Relaxed point defects in Ga3SiN3C (Pm)

Each is one defect in a periodic cell, named by the atoms that it adds and removes. Nearby atoms may have rearranged, and its site needn't be the most stable one. Unless it was free, the lattice is the bulk crystal's, which may come from another functional.

One N vacancy (C8Ga24N23Si8, charge -3), loosely relaxed in r2SCAN:
63
Lattice="-5.1357 6.2956 5.5149 5.1357 6.2956 -5.5149 -5.1346 6.2956 -5.5498" pbc="T T T"
Si 0.04 10.914 -8.342
N -0.585 9.371 -7.685
Ga -2.619 9.443 -7.356
Ga 2.525 9.433 -7.359
N -0.562 12.257 -7.427
Ga -2.573 12.711 -7.391
Ga -2.575 15.621 -7.392
Ga 0.037 6.537 -5.561
Ga 0.038 9.203 -5.561
C -3.136 12.585 -5.559
C -3.135 15.745 -5.56
C -3.043 6.361 -5.477
C -3.044 9.38 -5.48
C 1.985 9.449 -5.543
Ga 0.057 12.493 -5.484
Ga -5.061 12.558 -5.53
Ga -5.06 15.773 -5.529
Ga -4.993 6.363 -5.366
Ga -4.993 9.378 -5.368
Ga -2.58 14.166 -4.654
Ga 2.494 7.87 -4.603
Ga -2.548 11.024 -4.641
N -5.71 10.996 -4.467
N -5.717 14.165 -4.55
N -5.708 17.335 -4.467
N -5.8 7.871 -4.381
Ga -2.409 7.872 -4.39
N -0.576 10.913 -4.421
N 1.504 7.87 -2.851
Si -5.114 14.165 -2.914
N -3.342 4.678 -2.808
Si 0.022 4.743 -2.783
Si -0.271 7.87 -2.782
Si 0.021 10.997 -2.783
Si -5.097 11.121 -2.827
N -3.343 11.063 -2.808
N -3.361 14.165 -2.801
N 1.768 4.739 -2.717
Si -5.411 7.871 -2.607
N -3.592 7.87 -2.622
N -5.723 12.664 -2.17
N -0.555 3.132 -2.046
N -0.557 12.607 -2.046
N -0.647 6.202 -1.905
N -0.646 9.537 -1.903
N -5.698 9.778 -1.912
Ga -2.741 6.28 -1.814
Ga -2.741 9.461 -1.815
Ga -7.757 12.592 -1.839
Ga -2.612 12.602 -1.842
C -3.151 6.274 0.043
Ga -5.078 9.541 0.03
C -3.149 9.466 0.042
C -3.152 12.585 -0.026
Ga -2.59 4.696 0.933
Ga -2.592 7.87 0.894
Ga -7.683 11.012 0.874
Ga -2.589 11.044 0.934
N -5.724 7.87 1.044
N -5.711 11.122 1.093
Si -5.105 7.869 2.681
N -3.369 4.705 2.798
N -3.362 7.869 2.76

One N vacancy (C8Ga24N23Si8, charge +1), loosely relaxed in r2SCAN:
63
Lattice="-5.1357 6.2956 5.5149 5.1357 6.2956 -5.5149 -5.1346 6.2956 -5.5498" pbc="T T T"
Si 0.01 11.013 -8.328
N -0.58 9.446 -7.522
N -0.585 12.587 -7.528
Ga -2.668 12.587 -7.37
Ga -2.667 15.743 -7.37
Ga -2.644 9.432 -7.344
Ga 2.492 9.44 -7.338
Ga -5.084 6.289 -5.469
C -3.156 6.295 -5.495
Ga 0.075 6.286 -5.456
C 1.997 6.29 -5.51
C -3.155 9.444 -5.496
C 1.998 9.449 -5.509
Ga -5.083 9.451 -5.47
Ga 0.075 9.453 -5.456
Ga -5.07 12.597 -5.465
C -3.148 12.593 -5.537
Ga -5.068 15.735 -5.465
C -3.146 15.737 -5.537
Ga -2.568 7.87 -4.627
Ga 2.526 7.869 -4.596
Ga -2.591 11.032 -4.62
Ga -2.597 14.164 -4.62
N -5.734 7.87 -4.445
N -0.594 7.87 -4.43
N -5.744 11.025 -4.444
N -0.603 11.022 -4.429
N -5.745 14.166 -4.438
N -5.743 17.305 -4.443
N -3.376 4.728 -2.773
Si 0.017 4.709 -2.8
N 1.764 4.695 -2.756
Si -5.168 7.87 -2.804
Si 0.019 7.87 -2.797
N 1.757 7.87 -2.752
Si -5.126 11.024 -2.814
N -3.377 11.012 -2.775
Si 0.016 11.031 -2.799
Si -5.122 14.165 -2.808
N -3.375 14.165 -2.768
N -0.582 3.147 -1.995
N -0.579 6.295 -2.008
N -5.72 9.449 -2.013
N -0.578 9.444 -2.007
N -5.718 12.59 -2.008
N -0.582 12.592 -1.994
Ga -2.64 6.278 -1.843
Ga -2.639 9.464 -1.843
Ga -7.781 12.603 -1.828
Ga -2.645 12.595 -1.823
C -3.16 6.319 -0.025
C -3.159 9.421 -0.026
Ga -5.084 6.302 0.062
Ga -5.083 9.437 0.061
Ga -2.591 4.735 0.899
Ga -2.597 7.87 0.927
Ga -7.727 11.003 0.896
Ga -2.591 11.004 0.899
N -5.743 7.87 1.094
N -5.738 11.012 1.085
Si -5.122 7.869 2.724
N -3.372 4.749 2.76
N -3.374 7.869 2.772

One N vacancy (C8Ga24N23Si8, charge -1), loosely relaxed in r2SCAN:
63
Lattice="-5.1357 6.2956 5.5149 5.1357 6.2956 -5.5149 -5.1346 6.2956 -5.5498" pbc="T T T"
Si 0.005 11.026 -8.365
N -0.6 9.465 -7.682
N -0.607 12.582 -7.537
Ga -2.62 9.44 -7.361
Ga -2.689 12.602 -7.367
Ga -2.687 15.73 -7.368
Ga 2.473 9.44 -7.336
Ga 0.014 6.528 -5.576
Ga 0.014 9.209 -5.575
Ga -4.994 6.343 -5.452
C -3.041 6.346 -5.493
C 1.959 6.302 -5.509
Ga -4.994 9.398 -5.452
C -3.041 9.394 -5.494
C 1.958 9.438 -5.51
Ga -5.072 12.556 -5.483
C -3.139 12.582 -5.522
C -3.136 15.749 -5.523
Ga -5.07 15.775 -5.482
Ga 2.526 7.87 -4.596
Ga -2.563 11.012 -4.614
Ga -2.597 14.166 -4.62
Ga -2.306 7.87 -4.498
N -5.729 10.961 -4.484
N -5.74 14.165 -4.513
N -5.729 17.369 -4.484
N -5.741 7.87 -4.427
N -0.593 10.938 -4.42
Si -5.131 11.01 -2.85
Si -5.135 14.166 -2.88
N -3.384 4.723 -2.773
Si 0.008 4.729 -2.78
Si -5.127 7.87 -2.791
N 1.646 7.87 -2.75
N -3.384 11.018 -2.773
Si 0.007 11.011 -2.781
N -3.389 14.165 -2.776
N 1.754 4.714 -2.732
N -3.403 7.87 -2.707
Si -0.156 7.871 -2.743
N -5.736 12.571 -2.168
N -0.571 3.133 -1.998
N -5.742 9.454 -2.021
N -0.572 12.606 -1.999
N -0.608 6.21 -1.895
N -0.606 9.53 -1.893
Ga -2.67 6.279 -1.802
Ga -2.669 9.462 -1.803
Ga -7.757 12.594 -1.845
Ga -2.663 12.595 -1.82
C -3.164 6.285 0.027
C -3.163 9.455 0.026
Ga -5.087 6.247 0.068
Ga -5.085 9.493 0.068
Ga -2.613 4.702 0.917
Ga -2.609 7.87 0.91
Ga -7.698 11.024 0.902
Ga -2.612 11.038 0.917
N -5.742 7.87 1.086
N -5.727 11.098 1.095
Si -5.116 7.87 2.716
N -3.382 4.731 2.782
N -3.373 7.869 2.772

One C vacancy (C7Ga24N24Si8, charge +2), loosely relaxed in r2SCAN:
63
Lattice="-5.1357 6.2956 5.5149 5.1357 6.2956 -5.5149 -5.1346 6.2956 -5.5498" pbc="T T T"
Si 0.032 11.04 -8.351
N -0.578 12.592 -7.567
N -0.57 9.473 -7.545
Ga -2.625 9.454 -7.375
Ga 2.495 9.479 -7.364
Ga -2.633 12.592 -7.362
Ga -2.625 15.731 -7.375
Ga 0.204 6.297 -5.469
C 2.2 6.297 -5.518
Ga 4.379 6.297 -5.481
C -3.119 9.359 -5.542
Ga -5.055 9.453 -5.49
Ga 0.043 9.463 -5.467
C 1.963 9.492 -5.531
Ga -5.057 12.593 -5.463
C -3.123 12.593 -5.522
Ga -5.055 15.731 -5.49
C -3.119 15.826 -5.543
Ga -2.566 7.743 -4.673
Ga 2.492 7.968 -4.564
Ga -2.581 10.978 -4.614
Ga -2.581 14.207 -4.614
N -0.568 7.825 -4.458
N -5.735 7.902 -4.463
N -5.735 17.283 -4.462
N -5.728 11.017 -4.443
N -0.598 11.015 -4.403
N -5.728 14.168 -4.443
Si 0.007 4.738 -2.791
N -3.348 4.774 -2.834
Si -5.105 7.848 -2.836
N -3.348 7.82 -2.834
Si 0.007 7.856 -2.791
Si -5.123 10.992 -2.81
N -3.379 10.994 -2.77
Si 0.027 11.009 -2.779
Si -5.123 14.193 -2.81
N -3.379 14.191 -2.77
N 1.756 4.723 -2.745
N 1.755 7.871 -2.744
N -0.579 3.163 -2.001
N -0.578 6.297 -1.994
N -5.705 9.416 -2.031
N -0.579 9.431 -2
N -5.685 12.593 -1.951
N -0.58 12.592 -1.992
Ga -2.694 12.592 -1.927
Ga -2.634 6.297 -1.805
Ga -2.641 9.41 -1.85
Ga -7.778 12.593 -1.702
C -3.152 6.297 0.009
Ga -5.093 9.427 0.047
C -3.173 9.398 -0.016
Ga -5.071 6.297 0.079
Ga -7.701 11.146 0.842
Ga -2.587 4.747 0.935
Ga -2.587 7.847 0.935
Ga -2.643 10.922 0.951
N -5.733 7.875 1.112
N -5.703 11.065 1.057
Si -5.109 7.88 2.737
N -3.358 4.76 2.832
N -3.358 7.834 2.832

One C vacancy (C7Ga24N24Si8, charge -2), loosely relaxed in r2SCAN:
63
Lattice="-5.1357 6.2956 5.5149 5.1357 6.2956 -5.5149 -5.1346 6.2956 -5.5498" pbc="T T T"
Si 0.002 10.995 -8.269
N -0.592 9.393 -7.52
N -0.603 12.593 -7.481
Ga -2.66 9.369 -7.361
Ga -2.662 15.816 -7.361
Ga 2.499 9.439 -7.332
Ga -2.648 12.593 -7.338
Ga 0.023 6.298 -5.514
C -3.14 9.243 -5.507
Ga -5.08 9.363 -5.468
Ga 0.084 9.395 -5.48
C 2.014 9.424 -5.497
Ga -5.081 12.593 -5.484
C -3.144 12.593 -5.5
Ga -5.08 15.822 -5.469
C -3.141 15.943 -5.507
Ga -4.88 6.297 -5.374
Ga -2.587 7.552 -4.606
Ga 2.544 7.844 -4.587
Ga -2.596 10.925 -4.646
Ga -2.595 14.261 -4.646
N -5.718 10.986 -4.494
N -0.609 10.963 -4.525
N -5.719 14.199 -4.494
N -5.769 7.877 -4.354
N -0.568 7.867 -4.409
N -5.769 17.308 -4.354
Si -5.093 11.04 -2.858
Si -0.025 11.041 -2.872
Si -5.092 14.143 -2.858
Si 0.019 4.717 -2.786
Si -5.135 7.895 -2.754
Si 0.019 7.879 -2.786
N -3.35 10.981 -2.8
N -3.35 14.204 -2.8
N -3.412 4.702 -2.675
N 1.765 4.712 -2.705
N -3.412 7.892 -2.674
N 1.765 7.882 -2.706
N -0.705 12.592 -2.311
N -5.579 12.592 -2.163
N -0.587 3.138 -2.014
N -0.589 6.298 -1.99
N -5.73 9.496 -2.004
N -0.591 9.456 -2.014
Ga -2.641 12.592 -1.885
Ga -2.675 6.296 -1.812
Ga -2.639 9.45 -1.816
Ga -7.905 12.592 -1.634
Ga -5.082 6.297 0.044
C -3.146 6.297 0.022
Ga -5.052 9.493 0.035
C -3.123 9.465 0.019
C -3.162 12.593 -0.035
Ga -2.596 4.721 0.925
Ga -2.596 7.873 0.925
Ga -2.592 11.045 0.928
Ga -7.722 11.337 0.908
N -5.745 7.926 0.99
N -5.703 11.023 1.105
Si -5.161 7.848 2.643
N -3.427 4.728 2.729
N -3.427 7.867 2.729

One C vacancy (C7Ga24N24Si8, charge +1, atomic moments summing to 0.7 μB), loosely relaxed in r2SCAN:
63
Lattice="-5.1357 6.2956 5.5149 5.1357 6.2956 -5.5149 -5.1346 6.2956 -5.5498" pbc="T T T"
Si 0.029 11.028 -8.323
N -0.579 9.451 -7.545
N -0.59 12.593 -7.546
Ga -2.635 9.42 -7.361
Ga 2.498 9.468 -7.356
Ga -2.636 15.765 -7.361
Ga -2.638 12.593 -7.347
Ga 0.201 6.297 -5.484
C 2.209 6.297 -5.517
Ga 4.404 6.297 -5.478
C -3.104 9.287 -5.516
Ga -5.038 9.433 -5.483
Ga 0.042 9.445 -5.472
C 1.965 9.468 -5.531
Ga -5.064 12.592 -5.473
C -3.128 12.592 -5.509
Ga -5.038 15.752 -5.482
C -3.104 15.898 -5.516
Ga -2.594 7.61 -4.64
Ga -2.587 10.95 -4.629
Ga -2.587 14.235 -4.629
N -0.552 7.824 -4.462
Ga 2.494 7.96 -4.546
N -5.722 11.007 -4.458
N -5.721 14.178 -4.458
N -5.737 7.896 -4.44
N -0.606 11.012 -4.424
N -5.737 17.289 -4.44
N -3.374 4.74 -2.76
Si 0.008 4.738 -2.797
Si -5.107 7.861 -2.808
N -3.374 7.854 -2.76
Si 0.008 7.856 -2.797
Si -5.109 11.006 -2.823
N -3.364 10.989 -2.781
Si 0.025 11.001 -2.802
Si -5.109 14.179 -2.823
N -3.364 14.196 -2.781
N 1.758 4.719 -2.722
N 1.757 7.875 -2.722
N -0.578 3.162 -2.006
N -0.582 6.297 -1.999
N -5.716 9.438 -2.03
N -0.578 9.432 -2.006
N -5.62 12.592 -2.004
N -0.578 12.592 -2.002
Ga -2.693 12.592 -1.931
Ga -2.649 6.297 -1.81
Ga -2.638 9.422 -1.841
Ga -7.798 12.593 -1.754
C -3.144 6.297 0.011
Ga -5.094 9.444 0.043
C -3.171 9.422 -0.016
Ga -5.068 6.297 0.072
Ga -2.589 4.732 0.915
Ga -2.589 7.862 0.915
Ga -7.73 11.28 0.875
Ga -2.642 10.93 0.968
N -5.742 7.877 1.091
N -5.687 11.065 1.053
Si -5.11 7.888 2.713
N -3.375 4.728 2.768
N -3.375 7.866 2.768

One C vacancy (C7Ga24N24Si8, charge -1, atomic moments summing to 0.7 μB), loosely relaxed in r2SCAN:
63
Lattice="-5.1357 6.2956 5.5149 5.1357 6.2956 -5.5149 -5.1346 6.2956 -5.5498" pbc="T T T"
Si 0.012 11.011 -8.291
N -0.588 9.42 -7.521
N -0.595 12.593 -7.501
Ga -2.657 9.396 -7.361
Ga -2.658 15.789 -7.361
Ga 2.496 9.446 -7.34
Ga -2.644 12.592 -7.344
Ga -4.962 6.297 -5.469
Ga 0.104 6.297 -5.491
C -3.134 9.259 -5.511
Ga -5.073 9.385 -5.463
Ga 0.086 9.408 -5.481
C 2.015 9.438 -5.502
Ga -5.075 12.592 -5.472
C -3.141 12.593 -5.506
Ga -5.073 15.8 -5.463
C -3.135 15.926 -5.511
Ga -2.559 7.597 -4.596
Ga 2.559 7.858 -4.594
Ga -2.603 10.935 -4.636
Ga -2.603 14.251 -4.636
N -5.727 11.004 -4.463
N -0.613 10.964 -4.519
N -5.727 14.181 -4.463
N -5.746 7.872 -4.383
N -0.551 7.856 -4.427
N -5.745 17.313 -4.383
Si -0.036 11.033 -2.87
Si 0.024 4.719 -2.791
Si -5.124 7.879 -2.776
Si 0.023 7.875 -2.791
Si -5.12 11.032 -2.821
N -3.375 10.99 -2.787
Si -5.12 14.153 -2.82
N -3.375 14.195 -2.786
N -3.388 4.725 -2.717
N 1.77 4.715 -2.719
N -3.388 7.869 -2.717
N 1.77 7.879 -2.719
N -0.712 12.593 -2.307
N -0.589 3.145 -2.02
N -0.582 6.297 -1.991
N -0.59 9.45 -2.02
N -5.725 9.469 -2.006
N -5.655 12.592 -2.042
Ga -2.643 12.592 -1.888
Ga -2.658 6.297 -1.796
Ga -2.64 9.444 -1.825
Ga -8.028 12.593 -1.652
Ga -5.089 6.297 0.044
C -3.158 6.297 0.026
Ga -5.05 9.48 0.033
C -3.121 9.452 0.013
C -3.105 12.592 -0.031
Ga -2.597 4.728 0.93
Ga -2.597 7.866 0.931
Ga -2.576 11.031 0.921
Ga -7.695 11.292 0.919
N -5.748 7.926 0.996
N -5.687 11.033 1.088
Si -5.171 7.856 2.645
N -3.428 4.731 2.753
N -3.428 7.863 2.753

One Ga vacancy (C8Ga23N24Si8, charge -3), relaxed in r2SCAN:
63
Lattice="-5.1357 6.2956 5.5149 5.1357 6.2956 -5.5149 -5.1346 6.2956 -5.5498" pbc="T T T"
Si -0.018 11.018 -8.343
N -0.58 9.385 -7.494
N -0.588 12.589 -7.483
Ga -2.638 9.401 -7.347
Ga 2.478 9.434 -7.346
Ga -2.637 12.589 -7.339
Ga -2.639 15.778 -7.347
C 1.763 6.294 -5.518
Ga -5.112 9.309 -5.461
C -3.188 9.407 -5.529
C 2 9.423 -5.515
Ga -5.077 12.59 -5.471
C -3.145 12.589 -5.513
C -3.188 15.772 -5.529
Ga -5.112 15.87 -5.461
Ga -0.244 6.294 -5.366
Ga 0.084 9.41 -5.443
Ga 2.543 7.812 -4.612
Ga -2.581 7.864 -4.61
Ga -2.599 10.99 -4.634
Ga -2.599 14.189 -4.634
N -5.732 10.968 -4.526
N -0.604 10.992 -4.473
N -5.732 14.211 -4.525
N -5.813 7.922 -4.356
N -5.813 17.256 -4.357
N -0.581 8.011 -4.27
Si -5.121 11.033 -2.886
Si -5.12 14.146 -2.885
N -3.394 4.729 -2.766
Si -5.154 7.867 -2.828
N -3.395 7.859 -2.766
N -3.373 10.999 -2.795
Si -0.028 11.063 -2.809
N -3.372 14.18 -2.794
Si 0.04 4.664 -2.713
N 1.778 4.709 -2.698
Si 0.039 7.923 -2.713
N 1.777 7.879 -2.698
N -5.705 12.589 -2.345
N -0.666 12.59 -2.197
N -0.579 6.293 -1.955
N -5.717 9.498 -1.979
N -0.587 3.085 -1.941
N -0.587 9.503 -1.941
Ga -7.758 12.589 -1.91
Ga -2.657 6.294 -1.825
Ga -2.658 9.45 -1.832
Ga -2.67 12.589 -1.8
C -7.404 12.59 -0.086
C -3.153 6.294 0.01
C -3.135 9.46 0
Ga -5.087 6.293 0.054
Ga -5.051 9.472 0.072
Ga -2.586 4.704 0.898
Ga -2.586 7.884 0.899
Ga -7.716 11.02 0.905
Ga -2.592 11.071 0.902
N -5.74 7.89 1.042
N -5.716 10.872 1.245
N -3.406 4.73 2.746
Si -5.163 7.821 2.706
N -3.406 7.858 2.746

One Si vacancy (C8Ga24N24Si7, charge -4), loosely relaxed in r2SCAN:
63
Lattice="-5.1357 6.2956 5.5149 5.1357 6.2956 -5.5149 -5.1346 6.2956 -5.5498" pbc="T T T"
Si 0.014 11.014 -8.328
N -0.593 9.446 -7.61
N -0.531 12.561 -7.505
Ga -2.632 9.449 -7.367
Ga 2.491 9.441 -7.357
Ga -2.704 12.638 -7.386
Ga -2.703 15.691 -7.387
C -3.182 9.454 -5.552
Ga -5.092 12.537 -5.557
Ga -5.09 15.795 -5.557
Ga -5.094 6.296 -5.488
C 2.021 6.294 -5.525
Ga -5.093 9.443 -5.488
C 2.021 9.444 -5.527
C -3.15 12.578 -5.528
C -3.148 15.752 -5.529
Ga 0.098 6.361 -5.348
Ga 0.099 9.379 -5.348
N -0.703 7.87 -4.701
Ga -2.572 7.87 -4.649
Ga 2.544 7.87 -4.552
Ga -2.59 11.007 -4.623
Ga -2.616 14.165 -4.645
N -5.685 7.87 -4.452
N -5.734 14.167 -4.505
N -5.752 10.99 -4.422
N -0.605 11.024 -4.399
N -5.751 17.341 -4.42
Si -5.142 14.165 -2.86
N -3.385 4.707 -2.78
N 1.742 4.7 -2.752
Si -5.106 7.87 -2.799
N -3.343 7.87 -2.752
N 2.083 7.869 -2.768
Si -5.122 11.022 -2.814
N -3.386 11.033 -2.78
N -3.397 14.164 -2.783
Si -0.022 4.675 -2.732
Si -0.022 11.063 -2.731
N -5.73 12.589 -2.098
N -0.586 3.049 -2.033
N -5.666 9.475 -1.989
N -0.588 12.69 -2.034
Ga -7.769 12.585 -1.851
Ga -2.587 6.261 -1.809
Ga -2.586 9.48 -1.81
Ga -2.645 12.593 -1.841
N -0.711 5.859 -1.748
N -0.711 9.878 -1.748
Ga -5.088 6.278 0.049
C -3.179 6.294 0.012
C -3.178 9.444 0.011
Ga -5.087 9.46 0.049
C -8.319 12.581 -0.036
Ga -2.602 4.725 0.924
Ga -2.596 7.87 0.89
Ga -7.726 11.028 0.892
Ga -2.602 11.013 0.924
N -5.75 7.87 1.059
N -5.741 11.01 1.115
Si -5.119 7.869 2.69
N -3.367 7.869 2.748
N -3.394 4.743 2.763

One interstitial N atom (C8Ga24N25Si8, charge +1), loosely relaxed in r2SCAN:
65
Lattice="-5.1357 6.2956 5.5149 5.1357 6.2956 -5.5149 -5.1346 6.2956 -5.5498" pbc="T T T"
Si 0.026 11.026 -8.36
N -0.607 9.449 -7.67
Ga -2.607 9.456 -7.746
N -0.571 12.594 -7.536
Ga -2.612 12.572 -7.36
Ga 2.438 9.447 -7.326
Ga -2.611 15.744 -7.337
C -3.209 9.461 -5.936
Ga -5.081 6.342 -5.473
C 2.028 6.324 -5.518
C -3.151 6.371 -5.532
Ga -5.163 9.45 -5.488
C 1.856 9.447 -5.504
C -3.152 12.521 -5.535
Ga -5.082 12.555 -5.475
Ga -5.063 15.743 -5.475
C -3.143 15.741 -5.526
Ga 0.121 6.266 -5.448
Ga -0.123 9.443 -5.398
N -2.199 9.438 -5.118
Ga 2.5 7.901 -4.578
Ga -2.595 14.162 -4.633
N -5.717 14.143 -4.48
N -5.716 17.344 -4.48
Ga -2.443 7.671 -4.377
N -5.746 7.9 -4.43
N -5.747 10.999 -4.429
Ga -2.444 11.217 -4.383
N -0.51 7.729 -4.318
N -0.513 11.159 -4.322
N -3.368 4.732 -2.785
Si 0.005 4.734 -2.804
N 1.746 4.791 -2.835
Si -5.125 7.879 -2.799
Si -5.125 11.017 -2.798
Si -5.109 14.167 -2.846
N -3.367 14.164 -2.787
Si 0.075 7.843 -2.719
N -3.376 7.873 -2.718
N 1.81 7.87 -2.696
N -3.376 11.021 -2.722
Si 0.074 11.053 -2.721
N -0.593 3.152 -1.997
N -5.696 9.448 -1.995
N -0.557 9.449 -1.982
N -5.706 12.599 -2.022
N -0.567 6.273 -1.944
N -0.564 12.623 -1.944
Ga -2.635 6.258 -1.803
Ga -2.617 9.448 -1.804
Ga -7.747 12.622 -1.842
Ga -2.632 12.637 -1.808
C -3.11 6.277 0.003
C -3.132 9.448 0.017
Ga -5.017 6.332 0.069
Ga -5.059 9.447 0.073
Ga -2.637 4.697 0.937
Ga -2.56 7.85 0.861
Ga -7.732 11.026 0.882
Ga -2.559 11.048 0.858
N -5.747 7.88 1.08
N -5.748 11.015 1.079
N -3.388 7.818 2.689
Si -5.13 7.867 2.712
N -3.327 4.732 2.82

One interstitial N atom (C8Ga24N25Si8, charge +3), loosely relaxed in r2SCAN:
65
Lattice="-5.1357 6.2956 5.5149 5.1357 6.2956 -5.5149 -5.1346 6.2956 -5.5498" pbc="T T T"
Si 0.032 11.021 -8.297
N -0.577 9.452 -7.532
N -0.581 12.603 -7.548
Ga -2.714 15.75 -7.485
Ga 2.515 9.452 -7.352
Ga -2.633 12.615 -7.367
Ga -2.629 9.456 -7.346
C -3.175 6.322 -5.565
C -3.166 12.591 -5.568
Ga -5.076 6.339 -5.525
Ga 0.056 6.285 -5.468
Ga -5.067 9.454 -5.491
C -3.144 9.457 -5.53
Ga 0.052 9.454 -5.467
C 1.976 9.463 -5.536
Ga -5.067 12.571 -5.522
Ga -4.969 15.747 -5.479
C -2.973 15.752 -5.548
Ga -2.589 7.872 -4.665
Ga -2.585 11.04 -4.666
Ga 2.553 7.894 -4.622
Ga -2.666 14.088 -4.562
N -5.743 7.869 -4.483
N -5.744 11.042 -4.482
N -5.67 17.305 -4.45
N -0.605 7.874 -4.447
N -0.602 11.035 -4.447
N -5.667 14.187 -4.447
Si 0.01 4.722 -2.813
N 1.775 4.713 -2.777
Si 0.019 7.836 -2.828
Si -5.147 7.884 -2.846
N -3.383 7.875 -2.774
N 1.75 7.858 -2.783
Si -5.143 11.024 -2.846
N -3.38 11.034 -2.78
Si 0.019 11.075 -2.828
Si -5.101 14.177 -2.781
N -3.369 4.732 -2.745
N -3.366 14.173 -2.745
Ga -2.546 9.455 -2.162
N -5.805 9.452 -2.138
N -0.571 3.159 -2.024
N -0.58 6.299 -2.007
N -0.562 9.454 -1.99
N -5.715 12.598 -2.025
N -0.578 12.615 -2.016
Ga -2.622 6.305 -1.852
Ga -7.767 12.589 -1.845
Ga -2.62 12.6 -1.849
N -4.046 9.554 -0.236
Ga -5.09 6.328 0.04
C -3.148 6.343 -0.028
C -2.891 9.413 0.005
Ga -5.965 9.457 0.002
C -3.135 12.579 -0.024
Ga -2.583 4.73 0.898
Ga -7.806 11.12 0.953
Ga -2.445 7.681 1.069
N -5.783 7.84 1.094
N -5.797 11.079 1.105
Ga -2.45 11.224 1.061
N -3.385 4.76 2.733
Si -5.121 7.896 2.698
N -3.358 7.898 2.743

One interstitial N atom (C8Ga24N25Si8, charge -1), relaxed in r2SCAN:
65
Lattice="-5.1357 6.2956 5.5149 5.1357 6.2956 -5.5149 -5.1346 6.2956 -5.5498" pbc="T T T"
Si 0.027 11.043 -8.282
N -0.561 9.467 -7.476
N -0.578 12.622 -7.498
Ga -2.714 15.765 -7.379
Ga -2.623 9.465 -7.348
Ga 2.491 9.465 -7.33
Ga -2.637 12.594 -7.345
Ga -5.081 6.297 -5.468
C -3.156 6.314 -5.521
Ga 0.096 6.288 -5.477
C 2.022 6.305 -5.522
Ga -5.043 9.467 -5.456
C -3.115 9.465 -5.516
C 2.006 9.468 -5.496
Ga -5.082 12.643 -5.474
C -3.156 12.612 -5.522
C -3.15 15.757 -5.531
Ga 0.085 9.467 -5.395
Ga -5.08 15.776 -5.441
Ga -2.591 7.881 -4.596
Ga 2.554 7.881 -4.607
Ga -2.588 11.046 -4.594
Ga -2.598 14.186 -4.616
N -0.585 7.844 -4.433
N -5.736 7.891 -4.445
N -5.729 11.045 -4.445
N -0.584 11.082 -4.417
N -5.741 14.191 -4.374
N -5.744 17.345 -4.364
N -3.368 4.741 -2.752
Si 0.03 4.682 -2.807
Si 0.033 7.68 -2.795
N 1.778 7.845 -2.775
Si -5.133 7.889 -2.813
N -3.404 7.887 -2.768
Si -5.128 11.039 -2.812
N -3.395 11.033 -2.764
Si 0.041 11.256 -2.784
Si -5.109 14.187 -2.773
N -3.368 14.187 -2.752
N 1.776 4.726 -2.746
N -0.571 3.17 -2.003
N -0.568 6.152 -2.016
N -5.744 9.465 -2.029
N -5.71 12.606 -1.989
N -0.565 12.783 -2.009
Ga -2.619 6.333 -1.837
Ga -2.662 9.455 -1.767
Ga -7.77 12.635 -1.828
Ga -2.616 12.594 -1.835
N -0.745 8.71 -1.697
N -0.711 10.233 -1.659
Ga -5.041 6.346 0.044
C -3.115 6.332 -0.008
Ga -5.105 9.465 0.044
C -3.204 9.466 0.043
Ga -2.575 4.758 0.906
Ga -2.578 7.907 0.917
Ga -7.734 11.034 0.898
Ga -2.579 11.026 0.916
N -5.74 7.902 1.081
N -5.74 11.028 1.078
N -3.349 4.797 2.736
Si -5.104 7.955 2.71
N -3.357 7.911 2.768

One interstitial N atom (C8Ga24N25Si8, charge -3), loosely relaxed in r2SCAN:
65
Lattice="-5.1357 6.2956 5.5149 5.1357 6.2956 -5.5149 -5.1346 6.2956 -5.5498" pbc="T T T"
Si 0.023 11.033 -8.322
N -0.583 12.63 -7.544
Ga -2.618 9.456 -7.382
N -0.557 9.494 -7.431
Ga 2.48 9.454 -7.363
Ga -2.668 12.562 -7.385
Ga -2.768 15.741 -7.418
C -3.174 6.319 -5.559
C -3.147 9.467 -5.557
C -3.224 12.618 -5.572
C -3.221 15.762 -5.58
Ga -5.111 6.281 -5.535
Ga 0.07 6.282 -5.501
Ga -5.075 9.514 -5.502
C 1.996 9.461 -5.512
Ga 0.067 9.481 -5.356
Ga -2.65 14.198 -4.66
Ga -2.61 7.886 -4.622
Ga 2.532 7.865 -4.624
Ga -2.649 11.065 -4.63
N -5.743 7.897 -4.49
N -5.768 11.092 -4.489
N -0.618 7.866 -4.377
N -0.63 11.117 -4.448
N -5.76 17.347 -4.391
N -5.785 14.247 -4.25
Si 0.03 4.57 -2.981
Si -5.113 7.898 -2.864
Si -5.137 11.055 -2.868
N -3.377 4.723 -2.797
N 1.78 4.676 -2.819
N 1.734 7.808 -2.805
N -3.379 7.887 -2.795
N -3.428 11.035 -2.809
Si -0.043 11.314 -2.786
N -3.362 14.171 -2.76
Si -0.025 7.53 -2.717
Si -5.103 14.2 -2.734
N -0.632 5.924 -2.296
N -0.585 3.15 -2.105
N -5.768 9.454 -2.102
N -0.547 12.914 -2.084
N -5.724 12.599 -1.976
Ga -2.551 6.319 -1.865
Ga -7.79 12.637 -1.869
Ga -2.466 9.42 -1.775
Ga -2.552 12.514 -1.848
N -0.9 10.502 -1.648
N -0.698 8.057 -1.261
Ga -5.095 9.426 -0.114
Ga -0.051 9.484 -0.117
Ga -5.062 6.343 -0.012
C -3.139 6.322 -0.047
Ga -0.037 6.571 -0.023
C -3.208 9.437 -0.023
C -3.135 12.594 -0.034
Ga -7.757 11.017 0.838
Ga -2.603 4.765 0.889
Ga -2.559 7.903 0.882
N -5.745 10.941 0.899
Ga -2.575 10.997 0.854
N -5.759 7.911 0.983
Si -5.102 7.992 2.612
N -3.411 4.799 2.719
N -3.358 7.919 2.722
